Relaxed structures from a DFT study of an O vacancy near the interface of HfO2/SiO2 on Si(001)

They can include metastable forms and reference structures, such as a clean host or a free molecule. Learned potentials proposed many of the starting structures, and made any amorphous part.

A periodic cell (H4Hf33O129Si122, charge +2), relaxed in HSE06:
288
Lattice="10.8885 0 0 0 10.8885 0 1.0762 -0.3654 37.9438" pbc="T T T"
O 2.842 2.712 0.116
O 8.314 8.092 0.193
Si 4.018 3.833 0.3
Si 9.445 9.254 0.307
Si 1.589 1.715 0.431
Si 1.988 7.05 0.406
Si 4.085 9.376 0.436
Si 7.184 6.972 0.525
Si 7.487 1.778 0.598
Si 9.151 3.554 0.632
Si 2.812 0.039 1.63
Si 0.227 8.137 1.574
Si 8.46 0.002 1.74
Si 5.651 2.763 1.671
Si 3.012 5.447 1.726
Si 8.288 5.373 1.809
Si 5.614 8.189 1.762
Si 0.088 2.748 1.856
Si 4.251 1.365 2.993
Si 9.765 6.778 3.013
Si 1.514 9.524 3.017
Si 1.543 4.145 3.076
Si 4.327 6.787 3.137
Si 7.013 9.559 3.069
Si 9.771 1.282 3.202
Si 6.907 4.092 3.168
Si 5.61 0.017 4.397
Si 2.908 2.728 4.384
Si 8.334 2.695 4.441
Si 0.198 5.475 4.448
Si 2.898 8.176 4.392
Si 8.386 8.152 4.381
Si 5.627 5.453 4.544
Si 0.24 10.826 4.506
Si 1.59 1.362 5.796
Si 6.965 1.354 5.785
Si 4.232 4.068 5.807
Si 9.716 4.078 5.779
Si 1.552 6.834 5.785
Si 7.04 6.823 5.812
Si 4.267 9.529 5.77
Si 9.717 9.486 5.802
Si 8.345 -0.012 7.113
Si 5.619 2.718 7.14
Si 11.084 2.717 7.134
Si 2.893 5.461 7.134
Si 5.645 8.179 7.14
Si 2.935 0.005 7.163
Si 8.377 5.437 7.166
Si 11.078 8.147 7.164
Si 9.699 1.349 8.476
Si 4.298 1.366 8.525
Si 1.546 4.105 8.488
Si 6.981 4.07 8.496
Si 4.276 6.798 8.491
Si 9.729 6.796 8.537
Si 1.553 9.517 8.499
Si 7.011 9.538 8.5
Si 11.039 -0.033 9.826
Si 8.33 2.696 9.847
Si 2.935 2.773 9.832
Si 5.679 0.012 9.866
Si 5.63 5.434 9.855
Si 11.086 5.432 9.88
Si 2.934 8.169 9.855
Si 8.353 8.172 9.87
Si 1.54 1.37 11.069
Si 9.671 4.074 11.185
Si 1.569 6.811 11.216
Si 6.972 6.81 11.206
Si 4.338 9.523 11.193
Si 7.013 1.346 11.282
Si 4.298 4.093 11.264
Si 9.69 9.528 11.264
Si 2.953 0.078 12.389
Si 11.035 2.641 12.429
Si 8.332 5.465 12.549
Si 5.66 2.718 12.643
Si 2.949 5.501 12.597
Si 5.667 8.167 12.621
Si 11.092 8.164 12.573
Si 8.315 -0.047 12.694
Si 1.506 4.029 13.698
Si 1.657 9.597 13.732
Si 4.266 1.302 13.918
Si 9.763 1.317 13.94
Si 9.711 6.809 13.929
Si 7.009 4.122 13.987
Si 4.248 6.897 14.037
Si 6.984 9.47 14.142
Si 2.605 2.503 15.042
Si 0.554 0.178 15.149
Si 10.912 5.167 15.057
Si 8.699 2.981 15.177
Si 3.277 8.754 15.187
Si 5.077 10.386 15.22
Si 5.861 5.749 15.287
Si 8.214 7.843 15.454
O 1.558 1.382 15.613
O 9.823 4.076 15.699
O 7.044 6.758 15.787
H 0.81 5.791 16.146
O 3.035 3.328 16.388
O 8.077 2.258 16.517
H 5.345 -0.083 16.627
O 11.204 10.236 16.559
O 5.152 5.316 16.698
O 2.493 8.617 16.666
O 8.88 8.116 16.961
Si 1.293 9.333 17.491
Si 2.559 3.394 17.917
Si 7.823 2.706 18.033
O 9.977 5.921 17.971
O 6.435 3.526 18.118
O 1.032 3.977 18.06
Si 5.272 4.649 18.136
Si 9.783 7.517 18.162
O 11.229 8.233 18.214
O 9.193 3.457 18.539
O 2.641 1.916 18.556
O 3.775 4.228 18.632
Si 10.465 4.5 18.584
O 1.983 10.226 18.67
O 7.496 1.425 18.958
O 5.844 5.654 19.298
Si 2.042 0.742 19.449
O 9.064 7.76 19.655
O 11.406 1.204 19.82
O 6.608 10.017 20.036
Si 7.507 0.481 20.241
O 10.69 4.781 20.165
O 9.092 0.134 20.476
O 2.89 0.6 20.83
Si 6.329 5.245 20.775
Si 10.353 0.98 20.98
O 7.785 4.614 21.047
Si 9.226 8.029 21.228
O 5.271 4.197 21.448
Hf 5.921 8.761 21.355
O 7.067 1.173 21.634
O 6.337 6.675 21.559
Hf 9.652 4.391 21.696
O 3.189 5.773 21.722
O 10.419 8.922 21.704
O 9.966 2.378 21.793
O 4 8.233 21.865
O 9.408 6.608 22.129
O 7.86 8.533 22.055
O 2.884 3.147 22.175
Si 3.883 4.395 22.197
O 11.043 0.323 22.299
Si 2.942 7.173 22.473
O 1.362 7.444 22.561
O 5.355 10.272 22.616
Hf 3.175 1.061 22.694
O 11.341 4.694 22.939
Hf 0.698 9.406 23.218
O 2.605 9.974 23.278
Hf 7.605 6.652 23.36
Hf 6.59 0.86 23.519
O 4.905 1.948 23.582
O 1.615 1.812 23.686
Hf 10.441 1.628 23.866
O 3.852 4.612 23.858
O 8.969 4.916 23.9
O 6.51 5.048 23.85
O 8.419 2.038 23.964
Hf 10.696 6.338 24.003
O 5.904 7.659 24.042
O 3.383 7.251 24.117
Hf 1.848 3.811 24.152
Hf 4.441 9.243 24.205
O 10.618 -0.178 24.707
O 11.437 8.09 24.799
O 8.856 7.275 24.913
O 6.268 10.179 24.918
Hf 7.582 3.667 24.976
Hf 5.03 5.949 25.004
O 3.751 0.315 25.113
O 11.048 3.051 25.235
O 1.208 5.624 25.253
O 6.615 1.719 25.521
Hf 4.566 2.226 25.686
O 2.732 3.051 25.881
O 5.627 4.047 25.944
Hf 2.116 7.355 26.063
O 3.694 8.785 26.099
O 6.65 6.367 26.322
O 3.667 5.976 26.472
O 8.65 9.804 26.578
Hf 6.846 -0.147 26.77
Hf 8.218 7.694 26.821
Hf 10.574 10.521 26.775
O 1.496 0.818 26.868
O 8.054 3.864 26.868
O 1.295 9.189 26.945
Hf 3.058 10.506 26.973
O 9.965 1.527 27.091
Hf 0.957 2.751 27.163
O 4.751 0.937 27.342
O 6.535 8.894 27.574
O 10.097 7.509 27.723
Hf 6.505 4.941 27.853
O 2.023 6.966 28.104
O 7.291 1.243 28.183
O 10.382 4.104 28.152
O 2.246 3.8 28.321
Hf 8.884 2.586 28.402
O 8.041 6.237 28.427
O 4.919 3.729 28.463
Hf 3.408 5.479 28.516
O 5.232 6.443 28.817
O 10.542 10.229 28.841
O 2.779 9.753 28.932
Hf 9.895 5.857 29.021
Hf 0.889 8.539 28.985
Hf 5.589 1.93 29.215
O 0.864 1.907 29.328
O 7.333 3.583 29.4
Hf 5.758 8.379 29.414
O 5.425 10.548 29.647
O 3.71 1.557 29.858
O 11.049 7.032 30.141
Hf 2.313 2.997 30.227
O 9.264 1.944 30.264
O 2.859 5.12 30.368
O 7.384 8.2 30.367
Hf 10.872 0.479 30.571
Hf 3.645 10.434 30.576
O 9.551 4.723 30.825
O 4.447 8.551 30.922
O 0.899 9.405 30.877
O 5.85 2.532 31.226
Hf 7.913 3.27 31.441
O 1.904 0.896 31.574
O 1.047 3.723 31.696
Si 7.721 8.414 31.944
O 3.508 3.416 32.041
Si 10.589 4.535 32.063
O 7.054 4.95 32.091
O 9.86 0.121 32.237
O 9.19 7.865 32.167
Hf 11.183 7.936 32.215
O 2.412 7.254 32.258
O 7.471 9.963 32.295
Si 4.815 2.611 32.505
Hf 2.545 5.227 32.494
O 7.798 1.711 32.609
O 11.254 5.871 32.643
O 3.15 9.866 32.688
O 4.216 1.11 32.766
O 6.518 7.608 32.761
Si 8.398 0.258 32.929
O 4.722 5.99 32.95
Si 2.69 0.506 32.982
Hf 4.051 7.996 33.016
O 9.746 3.624 33.117
Si 6.374 5.964 33.121
O 5.416 3.286 33.844
O 11.141 8.782 33.971
O 1.88 0.818 34.291
O 2.446 5.238 34.428
O 8.26 0.078 34.538
O 7.174 5.853 34.521
Si 9.966 3.447 34.801
O 3.4 7.642 34.828
O 11.498 2.901 35.093
O 9.236 7.472 35.24
O 3.473 2.516 35.295
O 8.767 2.501 35.257
O 9.604 4.923 35.32
Si 5.098 2.773 35.395
Si 10.717 8.163 35.408
O 6.186 1.547 35.494
Si 1.938 1.959 35.469
Si 8.458 6.077 35.518
Si 2.423 6.478 35.474
Si 7.798 1.232 35.585
O 11.801 7.002 35.683
O 5.425 3.775 36.623
O 10.787 9.221 36.645
O 1.861 1.245 36.905
O 2.828 5.911 36.923
O 7.822 6.016 36.995
O 8.137 0.779 37.073
H 10.679 3.589 37.226
H 5.805 9.579 37.162
O 4.078 7.88 37.893

A periodic cell (H4Hf33O129Si122, charge +1, net moment 1 μB), relaxed in HSE06:
288
Lattice="10.8885 0 0 0 10.8885 0 1.0762 -0.3654 37.9438" pbc="T T T"
O 2.855 2.719 0.132
O 8.32 8.104 0.194
Si 4.03 3.843 0.29
Si 9.459 9.26 0.273
Si 1.596 1.725 0.419
Si 2.002 7.052 0.381
Si 4.099 9.385 0.424
Si 7.2 6.97 0.5
Si 7.505 1.794 0.58
Si 9.171 3.569 0.619
Si 0.24 8.144 1.549
Si 2.824 0.048 1.619
Si 8.478 0.011 1.715
Si 5.668 2.775 1.66
Si 3.025 5.457 1.715
Si 5.63 8.192 1.743
Si 0.101 2.758 1.849
Si 8.303 5.382 1.8
Si 4.266 1.374 2.98
Si 9.781 6.79 2.998
Si 1.526 9.53 3.001
Si 7.03 9.568 3.047
Si 1.557 4.155 3.067
Si 4.34 6.797 3.124
Si 9.782 1.289 3.188
Si 6.921 4.101 3.159
Si 5.626 0.024 4.381
Si 2.924 2.737 4.373
Si 8.348 2.703 4.431
Si 0.211 5.486 4.436
Si 2.911 8.186 4.38
Si 8.401 8.163 4.366
Si 5.641 5.464 4.533
Si 0.253 10.834 4.492
Si 1.603 1.371 5.784
Si 6.979 1.362 5.774
Si 4.246 4.079 5.798
Si 9.73 4.088 5.767
Si 1.566 6.844 5.775
Si 7.055 6.834 5.8
Si 4.282 9.54 5.757
Si 9.731 9.496 5.791
Si 8.359 -0.003 7.105
Si 0.21 2.727 7.124
Si 5.634 2.728 7.129
Si 2.907 5.472 7.127
Si 5.659 8.19 7.13
Si 2.949 0.016 7.151
Si 8.39 5.447 7.155
Si 0.203 8.158 7.155
Si 4.312 1.378 8.514
Si 9.713 1.361 8.467
Si 1.558 4.115 8.482
Si 6.996 4.082 8.488
Si 4.291 6.809 8.483
Si 9.741 6.807 8.527
Si 1.567 9.528 8.49
Si 7.024 9.547 8.494
Si 11.053 -0.021 9.817
Si 8.344 2.708 9.842
Si 2.952 2.786 9.824
Si 5.645 5.446 9.849
Si 2.948 8.181 9.847
Si 5.691 0.025 9.858
Si 11.097 5.444 9.873
Si 8.365 8.178 9.866
Si 1.56 1.381 11.058
Si 9.682 4.087 11.182
Si 1.582 6.823 11.207
Si 6.984 6.818 11.208
Si 4.352 9.537 11.188
Si 7.023 1.359 11.276
Si 4.314 4.106 11.26
Si 9.703 9.539 11.254
Si 2.965 0.09 12.387
Si 11.06 2.658 12.415
Si 5.673 2.73 12.643
Si 2.964 5.518 12.592
Si 8.338 5.466 12.558
Si 5.678 8.183 12.62
Si 11.106 8.177 12.565
Si 8.327 -0.038 12.683
Si 1.527 4.044 13.695
Si 1.667 9.611 13.731
Si 4.275 1.314 13.918
Si 9.784 1.329 13.909
Si 9.728 6.821 13.918
Si 7.012 4.125 14.007
Si 4.252 6.921 14.036
Si 7 9.482 14.141
Si 10.93 5.184 15.05
Si 0.558 0.194 15.142
Si 2.618 2.519 15.051
Si 8.728 2.976 15.165
Si 3.277 8.777 15.203
Si 5.091 10.4 15.219
Si 5.856 5.77 15.292
Si 8.236 7.849 15.45
O 1.563 1.397 15.6
O 9.837 4.091 15.663
O 7.058 6.769 15.757
H 0.82 5.803 16.146
O 3.044 3.337 16.396
O 8.185 2.206 16.507
O 11.194 10.257 16.546
H 5.364 -0.062 16.623
O 5.131 5.402 16.71
O 2.488 8.665 16.678
O 8.898 8.095 16.953
Si 1.278 9.374 17.509
Si 2.595 3.402 17.94
O 6.486 3.552 17.916
Si 7.876 2.731 17.995
O 10.04 5.934 18.02
O 1.079 4.005 18.098
Si 5.324 4.652 18.109
Si 9.787 7.524 18.186
O 11.217 8.271 18.221
O 9.232 3.489 18.507
O 2.671 1.923 18.569
O 3.838 4.217 18.626
Si 10.509 4.511 18.646
O 1.946 10.278 18.68
O 7.477 1.517 18.966
O 5.958 5.576 19.292
Si 2.065 0.773 19.497
O 9.017 7.762 19.64
O 0.583 1.298 19.929
O 6.681 10.097 19.992
O 10.719 4.741 20.231
Si 7.541 0.576 20.253
O 9.132 0.302 20.479
O 2.949 0.583 20.841
Si 6.396 5.195 20.797
Si 10.401 1.064 21.081
O 7.842 4.56 21.122
Si 9.189 7.999 21.229
Hf 5.997 8.809 21.282
O 5.291 4.17 21.434
O 6.373 6.666 21.51
O 7.062 1.23 21.645
O 10.34 8.959 21.643
O 3.25 5.78 21.662
Hf 9.733 4.499 21.841
O 4.165 8.239 21.924
O 10.073 2.448 21.953
O 9.319 6.596 22.102
O 1.561 7.731 22.147
O 7.835 8.565 22.053
O 2.858 3.156 22.158
Si 3.896 4.389 22.172
O 11.021 0.284 22.364
Si 3.013 7.201 22.381
O 5.38 10.286 22.573
Hf 3.179 0.998 22.735
Hf 0.695 9.244 23.136
O 11.34 4.896 23.226
Hf 7.554 6.635 23.325
O 2.596 9.965 23.291
Hf 6.578 0.853 23.522
O 4.888 1.946 23.571
O 1.607 1.779 23.696
O 3.831 4.611 23.828
O 6.455 5.016 23.841
O 8.85 4.856 23.947
Hf 10.432 1.532 23.981
O 8.415 1.964 24.028
Hf 1.875 3.737 24.076
O 3.33 7.22 24.059
O 5.871 7.605 24.069
Hf 4.455 9.195 24.124
Hf 10.373 6.048 24.741
O 11.504 7.769 24.672
O 10.658 10.589 24.746
O 8.728 7.418 24.812
O 6.23 10.156 24.886
Hf 7.484 3.604 25.019
Hf 5.021 5.913 25.007
O 3.724 0.331 25.082
O 11.044 3.13 25.224
O 6.555 1.692 25.523
Hf 4.524 2.199 25.698
O 2.704 3.075 25.848
O 5.57 4.019 25.947
Hf 2.165 7.413 26.032
O 3.716 8.785 26.05
O 6.671 6.284 26.338
O 3.591 5.95 26.429
O 8.608 9.789 26.517
O 9.912 5.981 26.627
Hf 6.825 -0.232 26.753
O 1.468 0.807 26.843
Hf 8.286 7.607 26.82
Hf 10.519 10.456 26.806
O 7.991 3.775 26.897
O 1.281 9.159 26.872
Hf 3.023 10.506 26.933
O 9.93 1.491 26.994
Hf 0.938 2.735 27.16
O 4.679 0.936 27.35
O 6.529 8.826 27.556
Hf 6.515 4.924 27.904
O 9.96 7.955 28.019
O 1.937 6.933 28.051
O 7.26 1.157 28.17
O 10.39 3.916 28.205
O 2.251 3.786 28.3
Hf 8.876 2.504 28.385
O 4.91 3.71 28.487
Hf 3.369 5.48 28.492
O 8.04 6.192 28.516
Hf 9.972 5.859 28.774
O 5.196 6.426 28.787
O 2.759 9.74 28.882
O 10.613 10.352 28.867
Hf 11.709 8.533 28.99
Hf 5.596 1.903 29.211
O 0.921 1.88 29.344
O 7.315 3.487 29.399
Hf 5.757 8.358 29.394
O 5.403 10.495 29.623
O 3.732 1.524 29.891
O 11.079 6.947 30.101
Hf 2.35 2.983 30.204
O 9.271 1.884 30.261
O 2.865 5.12 30.354
O 7.363 8.207 30.373
Hf 3.613 10.387 30.534
Hf 10.894 0.501 30.599
O 9.556 4.669 30.743
O 4.412 8.502 30.89
O 0.884 9.373 30.884
O 5.859 2.51 31.235
Hf 7.935 3.258 31.415
O 1.941 0.863 31.594
O 1.065 3.692 31.665
Si 7.715 8.41 31.939
O 3.522 3.41 32.037
Si 10.589 4.508 31.971
O 7.069 4.937 32.079
O 9.177 7.847 32.172
Hf 11.165 7.878 32.167
O 9.879 0.116 32.278
O 2.407 7.227 32.256
O 7.477 9.958 32.303
Si 4.831 2.61 32.508
Hf 2.528 5.203 32.471
O 7.812 1.711 32.615
O 11.251 5.824 32.608
O 3.204 9.853 32.686
O 4.244 1.126 32.842
O 6.511 7.599 32.76
Si 8.408 0.255 32.93
O 4.731 5.967 32.939
Si 2.735 0.487 32.992
Hf 4.059 7.968 32.981
O 9.763 3.606 33.068
Si 6.381 5.949 33.102
O 5.425 3.31 33.846
O 11.169 8.728 33.939
O 1.914 0.789 34.304
O 2.444 5.225 34.416
O 8.25 0.072 34.544
O 7.184 5.843 34.509
Si 9.981 3.439 34.741
O 3.414 7.631 34.815
O 11.506 2.885 35.07
O 8.786 2.502 35.236
O 9.253 7.46 35.239
O 3.48 2.529 35.313
O 9.622 4.91 35.282
Si 5.104 2.789 35.383
Si 10.74 8.143 35.379
O 6.195 1.568 35.504
Si 1.95 1.953 35.452
Si 8.477 6.06 35.488
Si 2.44 6.469 35.452
Si 7.806 1.244 35.567
O 11.82 6.99 35.709
O 5.429 3.789 36.623
O 10.797 9.215 36.616
O 1.866 1.258 36.904
O 2.86 5.905 36.908
O 7.856 5.997 36.979
O 8.149 0.8 37.063
H 10.71 3.612 37.22
H 5.82 9.591 37.154
O 4.091 7.89 37.889

A periodic cell (H4Hf33O129Si122), relaxed in HSE06:
288
Lattice="10.8885 0 0 0 10.8885 0 1.0762 -0.3654 37.9438" pbc="T T T"
O 2.861 2.718 0.161
O 8.323 8.107 0.215
Si 4.037 3.843 0.292
Si 9.467 9.259 0.264
Si 1.601 1.722 0.425
Si 2.009 7.048 0.371
Si 4.107 9.386 0.428
Si 7.203 6.969 0.499
Si 7.511 1.791 0.578
Si 9.179 3.567 0.622
Si 0.247 8.141 1.542
Si 2.831 0.047 1.624
Si 8.488 0.01 1.713
Si 5.676 2.774 1.661
Si 3.03 5.457 1.714
Si 5.636 8.19 1.747
Si 8.308 5.38 1.801
Si 0.105 2.755 1.856
Si 4.274 1.374 2.982
Si 9.788 6.79 2.995
Si 1.531 9.525 3
Si 7.038 9.568 3.046
Si 1.564 4.154 3.067
Si 4.344 6.796 3.126
Si 9.786 1.286 3.192
Si 6.927 4.099 3.161
Si 5.633 0.022 4.382
Si 2.93 2.736 4.373
Si 8.352 2.7 4.434
Si 0.216 5.484 4.435
Si 2.915 8.183 4.382
Si 8.407 8.161 4.365
Si 5.645 5.462 4.533
Si 0.258 10.83 4.492
Si 1.608 1.369 5.783
Si 6.983 1.359 5.777
Si 4.251 4.077 5.799
Si 9.735 4.086 5.767
Si 1.569 6.841 5.776
Si 7.06 6.832 5.799
Si 4.287 9.538 5.758
Si 9.736 9.493 5.792
Si 8.363 -0.007 7.106
Si 0.215 2.724 7.124
Si 5.638 2.726 7.131
Si 2.91 5.469 7.128
Si 5.664 8.187 7.13
Si 2.954 0.014 7.151
Si 8.395 5.445 7.155
Si 0.207 8.155 7.156
Si 4.315 1.376 8.516
Si 9.717 1.358 8.467
Si 1.562 4.112 8.482
Si 7 4.079 8.489
Si 4.295 6.807 8.483
Si 9.745 6.803 8.528
Si 1.572 9.526 8.489
Si 7.029 9.544 8.496
Si 11.058 -0.024 9.817
Si 8.348 2.704 9.842
Si 2.955 2.783 9.826
Si 5.649 5.443 9.849
Si 2.953 8.179 9.847
Si 5.695 0.022 9.859
Si 11.099 5.439 9.875
Si 8.368 8.174 9.867
Si 1.562 1.378 11.06
Si 9.685 4.082 11.184
Si 1.587 6.819 11.206
Si 6.988 6.813 11.21
Si 4.355 9.534 11.189
Si 7.027 1.356 11.277
Si 4.317 4.104 11.261
Si 9.707 9.535 11.254
Si 2.968 0.086 12.389
Si 11.062 2.654 12.419
Si 5.676 2.728 12.644
Si 2.968 5.517 12.592
Si 8.34 5.461 12.56
Si 5.682 8.179 12.62
Si 11.111 8.173 12.564
Si 8.331 -0.042 12.682
Si 1.531 4.042 13.693
Si 1.669 9.607 13.731
Si 4.278 1.312 13.918
Si 9.784 1.324 13.912
Si 9.732 6.816 13.915
Si 7.013 4.121 14.011
Si 4.257 6.919 14.039
Si 7.005 9.477 14.139
Si 10.934 5.181 15.05
Si 0.56 0.187 15.145
Si 2.623 2.52 15.053
Si 8.725 2.968 15.171
Si 3.279 8.776 15.204
Si 5.096 10.396 15.216
Si 5.857 5.766 15.301
Si 8.245 7.846 15.45
O 1.565 1.395 15.583
O 9.838 4.085 15.646
O 7.065 6.766 15.746
H 0.827 5.802 16.141
O 3.042 3.333 16.395
O 8.177 2.198 16.503
O 11.206 10.256 16.547
H 5.371 -0.067 16.618
O 5.129 5.407 16.712
O 2.498 8.67 16.675
O 8.915 8.098 16.937
Si 1.291 9.377 17.521
Si 2.587 3.397 17.944
O 6.478 3.549 17.889
Si 7.867 2.727 17.998
O 10.043 5.934 17.994
O 1.071 4.004 18.076
Si 5.321 4.651 18.116
Si 9.794 7.522 18.184
O 11.23 8.263 18.206
O 9.226 3.494 18.479
O 2.663 1.918 18.563
O 3.831 4.217 18.617
Si 10.503 4.512 18.644
O 1.962 10.281 18.682
O 7.468 1.514 18.962
O 5.954 5.571 19.29
Si 2.061 0.778 19.517
O 9.021 7.773 19.617
O 11.448 1.286 19.895
O 6.669 10.093 19.98
O 10.714 4.744 20.216
Si 7.529 0.568 20.255
O 9.122 0.288 20.462
Si 6.393 5.201 20.806
O 2.926 0.607 20.863
Si 10.391 1.056 21.066
O 7.832 4.544 21.091
Si 9.194 8.008 21.216
Hf 5.996 8.811 21.299
O 5.282 4.179 21.435
O 6.384 6.673 21.503
O 7.056 1.233 21.638
O 10.354 8.967 21.609
O 3.244 5.78 21.655
Hf 9.72 4.495 21.839
O 10.047 2.441 21.916
O 4.152 8.244 21.872
O 7.852 8.576 22.041
O 9.312 6.595 22.059
O 1.558 7.733 22.136
O 2.85 3.171 22.166
Si 3.887 4.393 22.181
O 11.04 0.298 22.344
Si 3.013 7.207 22.364
O 5.406 10.275 22.577
Hf 3.13 1.051 22.777
Hf 0.693 9.244 23.128
O 11.31 4.867 23.167
Hf 7.588 6.658 23.334
O 2.588 9.977 23.283
Hf 6.568 0.864 23.525
O 4.88 1.956 23.575
O 1.581 1.842 23.729
O 3.845 4.629 23.834
O 6.472 5.037 23.838
O 8.86 4.862 23.934
Hf 10.433 1.565 23.957
O 8.402 1.988 24.009
O 3.342 7.23 24.035
O 5.874 7.625 24.041
Hf 4.435 9.205 24.126
Hf 1.862 3.851 24.153
O 11.459 7.809 24.652
O 10.641 10.627 24.733
Hf 10.445 6.02 24.752
O 8.719 7.46 24.799
O 6.212 10.172 24.894
Hf 7.495 3.621 25.012
Hf 5.033 5.939 24.991
O 3.699 0.357 25.067
O 10.999 3.143 25.236
O 6.56 1.699 25.525
Hf 4.527 2.208 25.71
O 2.708 3.062 25.875
O 5.577 4.03 25.934
Hf 2.124 7.316 26.009
O 3.705 8.789 26.02
O 6.672 6.295 26.34
O 3.657 5.983 26.459
O 8.607 9.793 26.524
O 9.793 5.995 26.618
Hf 6.82 -0.233 26.752
Hf 8.295 7.598 26.787
Hf 10.523 10.463 26.785
O 1.456 0.813 26.852
O 7.98 3.769 26.907
O 1.266 9.145 26.861
Hf 3.006 10.485 26.902
O 9.927 1.496 27.012
Hf 0.926 2.759 27.135
O 4.679 0.918 27.347
O 6.511 8.835 27.562
Hf 6.506 4.928 27.896
O 9.963 7.945 28.023
O 1.917 6.905 28.051
O 7.253 1.153 28.179
O 10.38 3.924 28.211
O 2.245 3.775 28.321
Hf 8.868 2.508 28.379
O 4.905 3.691 28.47
Hf 3.358 5.471 28.482
O 8.019 6.181 28.547
Hf 9.955 5.87 28.747
O 5.188 6.414 28.812
O 2.76 9.725 28.866
O 10.611 10.346 28.863
Hf 11.708 8.528 28.968
Hf 5.587 1.891 29.201
O 0.905 1.881 29.376
O 7.296 3.477 29.408
Hf 5.754 8.347 29.384
O 5.39 10.489 29.64
O 3.724 1.515 29.903
O 11.064 6.953 30.109
Hf 2.345 2.974 30.208
O 9.252 1.874 30.266
O 2.875 5.117 30.366
O 7.358 8.221 30.378
Hf 3.593 10.374 30.519
Hf 10.883 0.495 30.584
O 9.542 4.649 30.768
O 4.406 8.493 30.894
O 0.901 9.372 30.876
O 5.853 2.498 31.245
Hf 7.925 3.249 31.399
O 1.939 0.857 31.609
O 1.066 3.696 31.678
Si 7.71 8.419 31.939
Si 10.585 4.502 31.982
O 3.517 3.404 32.056
O 7.072 4.93 32.093
Hf 11.161 7.874 32.136
O 9.172 7.861 32.185
O 9.878 0.108 32.283
O 2.401 7.224 32.258
O 7.466 9.964 32.32
Si 4.828 2.606 32.514
Hf 2.519 5.199 32.456
O 7.818 1.719 32.638
O 11.243 5.825 32.615
O 3.211 9.85 32.697
O 6.513 7.599 32.766
Si 8.41 0.258 32.931
O 4.244 1.131 32.884
O 4.736 5.965 32.949
Si 2.739 0.482 32.996
Hf 4.059 7.965 32.961
O 9.784 3.598 33.099
Si 6.383 5.95 33.102
O 5.426 3.309 33.857
O 11.181 8.712 33.933
O 1.921 0.784 34.318
O 2.443 5.221 34.417
O 7.19 5.845 34.516
O 8.26 0.072 34.552
Si 9.992 3.437 34.755
O 3.421 7.633 34.817
O 11.514 2.881 35.105
O 3.487 2.525 35.346
O 8.801 2.501 35.272
O 9.628 4.905 35.311
O 9.263 7.456 35.254
Si 5.11 2.787 35.384
Si 2.45 6.469 35.439
Si 10.754 8.135 35.367
O 6.204 1.57 35.523
Si 1.957 1.946 35.459
Si 8.482 6.058 35.488
Si 7.815 1.243 35.569
O 11.833 6.991 35.732
O 5.434 3.786 36.632
O 10.8 9.212 36.613
O 1.873 1.248 36.918
O 2.876 5.904 36.903
O 7.856 6.002 36.984
O 8.149 0.789 37.072
H 10.732 3.622 37.234
H 5.831 9.594 37.163
O 4.099 7.892 37.9
